Relaxed surfaces of ZnBe2O3 (Cmc21)

Miller indices refer to the conventional cell with roughly a = 8.7 Å, b = 5.0 Å, c = 4.7 Å. A slab's termination, or an adsorbate's site, needn't be the most stable one. Unless it was free, the lattice is the bulk crystal's, which may come from another functional.

A (100) slab (12 Be, 18 O and 6 Zn atoms), relaxed in r2SCAN with the first 12 atoms held:
36
Lattice="4.5827 0 0 0 4.9639 0 0 0 25.3997" pbc="T T F"
Zn 0.057 0.894 11.29
O 2.651 1.066 11.29
O 0.359 3.897 11.29
Zn 2.349 4.069 11.29
Be 2.302 1.686 12.791
Be 0.011 3.278 12.791
O 0.652 1.768 12.947
O 2.943 3.196 12.947
O 2.943 0.714 13.954
O 0.652 4.25 13.954
Be 0.011 0.796 14.109
Be 2.302 4.168 14.109
O 0.339 1.429 6.958
O 2.631 3.535 6.958
Zn 2.24 1.649 7.06
Zn 4.532 3.315 7.06
Be 0.005 0.806 8.439
Be 2.296 4.158 8.439
O 2.938 0.708 8.616
O 0.646 4.256 8.616
O 0.65 1.769 9.637
O 2.941 3.195 9.637
Be 2.3 1.684 9.798
Be 0.009 3.28 9.798
O 0.35 1.407 15.618
Zn 2.345 1.585 15.595
Zn 0.054 3.379 15.595
O 2.641 3.557 15.618
Be 0.009 0.782 17.195
Be 2.3 4.181 17.195
O 2.934 0.721 17.301
O 0.642 4.243 17.301
O 0.687 1.792 18.247
Be 2.215 1.841 18.16
Be 4.506 3.123 18.16
O 2.978 3.172 18.247

A (010) slab (20 Be, 30 O and 10 Zn atoms), relaxed in r2SCAN:
60
Lattice="4.5827 0 0 0 8.6404 0 0 0 24.9218" pbc="T T F"
O 2.991 1.666 7.027
O 2.991 6.974 7.027
Zn 4.525 4.32 7.321
Be 4.431 1.459 7.384
O 2.642 4.32 7.36
Be 4.431 7.181 7.384
Zn 2.32 0 7.644
O 0.369 0 7.682
Be 2.326 2.835 7.875
Be 2.326 5.805 7.875
O 0.663 2.653 8.001
O 0.663 5.988 8.001
O 2.968 2.665 9.472
O 2.968 5.975 9.472
Be 0.016 2.823 9.575
Be 0.016 5.817 9.575
Zn 0.048 0 9.709
O 2.656 0 9.772
O 0.383 4.32 10.146
Zn 2.371 4.32 10.307
Be 2.328 1.489 10.402
Be 2.328 7.151 10.402
O 0.672 1.662 10.511
O 0.672 6.979 10.511
O 2.964 1.65 11.933
O 2.964 6.991 11.933
Be 0.03 1.504 12.031
Be 0.03 7.136 12.031
Zn 0.074 4.32 12.121
O 2.671 4.32 12.284
O 0.38 0 12.638
Zn 2.365 0 12.801
Be 2.321 2.816 12.891
Be 2.321 5.824 12.891
O 0.673 2.67 12.988
O 0.673 5.97 12.988
O 2.963 2.659 14.411
O 2.963 5.982 14.411
Be 0.037 2.831 14.52
Be 0.037 5.81 14.52
Zn 0.079 0 14.615
O 2.674 0 14.776
O 0.365 4.32 15.15
Zn 2.339 4.32 15.213
Be 2.307 1.497 15.347
Be 2.307 7.143 15.347
O 0.676 1.655 15.45
O 0.676 6.986 15.45
O 2.954 1.667 16.921
O 2.954 6.973 16.921
Be 0.035 1.485 17.047
Be 0.035 7.155 17.047
O 2.66 4.32 17.24
Zn 0.029 4.32 17.278
Be 2.14 2.861 17.538
Be 2.14 5.78 17.538
O 0.351 0 17.562
Zn 2.234 0 17.601
O 0.699 2.654 17.895
O 0.699 5.986 17.895

A (110) slab (12 Be, 18 O and 6 Zn atoms), relaxed in r2SCAN:
36
Lattice="4.5827 0 0 0 4.9824 0 0 0 25.4367" pbc="T T F"
O 0.696 1.055 7.007
Zn 4.555 4.299 7.119
O 2.664 4.285 7.173
Be 2.171 0.769 7.256
O 2.952 1.782 8.192
Be 0.026 1.709 8.314
Be 2.306 3.286 8.405
O 0.655 3.2 8.588
O 0.369 0.713 9.654
Zn 2.368 0.791 9.828
O 2.951 3.895 9.846
Be 0.02 4.077 9.848
Zn 0.073 1.683 11.349
Be 2.316 3.38 11.27
O 0.665 3.553 11.265
O 2.665 1.774 11.505
O 2.957 4.269 12.505
Be 0.024 4.171 12.652
Be 2.316 0.775 12.785
O 0.666 0.676 12.931
O 0.374 3.171 13.932
Zn 2.365 3.262 14.088
O 2.956 1.393 14.171
Be 0.025 1.565 14.167
Be 2.311 0.868 15.589
O 0.66 1.051 15.591
Zn 0.077 4.155 15.609
O 2.661 4.233 15.783
O 2.946 1.745 16.848
Be 0.014 1.659 17.032
Be 2.318 3.237 17.123
O 0.661 3.164 17.245
Be 4.462 4.176 18.181
Zn 2.264 0.646 18.318
O 0.372 0.661 18.264
O 2.987 3.891 18.43

A (310) slab (20 Be, 30 O and 10 Zn atoms), relaxed in r2SCAN:
60
Lattice="4.5827 0 0 0 8.6084 0 0 0 24.9955" pbc="T T F"
O 0.692 0.228 7.05
O 0.347 5.525 6.987
Zn 2.222 5.655 7.188
Be 2.147 0.135 7.381
O 0.694 2.86 7.413
Be 2.195 2.809 7.51
O 2.948 1.447 7.714
Be 0.038 1.46 7.795
Zn 0.049 7.23 7.829
Be 0.039 4.23 7.892
O 2.953 4.084 8.037
O 2.67 7.382 7.998
O 0.367 1.235 9.515
O 0.671 4.515 9.469
Be 2.302 4.371 9.583
Zn 2.349 1.372 9.67
Be 2.299 7.158 9.661
O 0.666 7.164 9.797
O 2.955 5.747 10.157
Be 0.033 5.751 10.32
Zn 0.079 2.937 10.447
Be 0.033 8.531 10.441
O 2.67 3.09 10.552
O 2.957 8.368 10.554
O 0.374 5.529 11.95
O 0.669 0.176 11.955
Zn 2.364 5.675 12.041
Be 2.316 0.025 12.061
Be 2.318 2.861 12.169
O 0.668 2.848 12.337
O 2.959 1.424 12.658
Be 0.027 1.411 12.826
Be 0.025 4.247 12.935
O 2.961 4.097 13.041
Zn 0.073 7.206 12.955
O 2.665 7.352 13.046
O 0.378 1.182 14.444
O 0.665 4.512 14.442
Zn 2.37 1.335 14.548
Be 2.325 4.35 14.555
Be 2.324 7.13 14.675
O 0.664 7.133 14.838
O 2.957 5.717 15.199
Zn 0.057 2.9 15.325
Be 0.007 5.723 15.334
Be 0.011 8.51 15.412
O 2.658 3.038 15.481
O 2.962 8.365 15.526
O 0.662 0.188 16.959
O 0.378 5.498 16.997
Be 2.33 0.042 17.104
Be 2.33 2.812 17.2
Zn 2.34 5.65 17.167
O 0.657 2.825 17.282
Be 4.487 1.463 17.486
O 2.985 1.412 17.582
Be 4.439 4.137 17.614
Zn 4.513 7.226 17.808
O 2.983 4.045 17.946
O 2.639 7.356 18.009
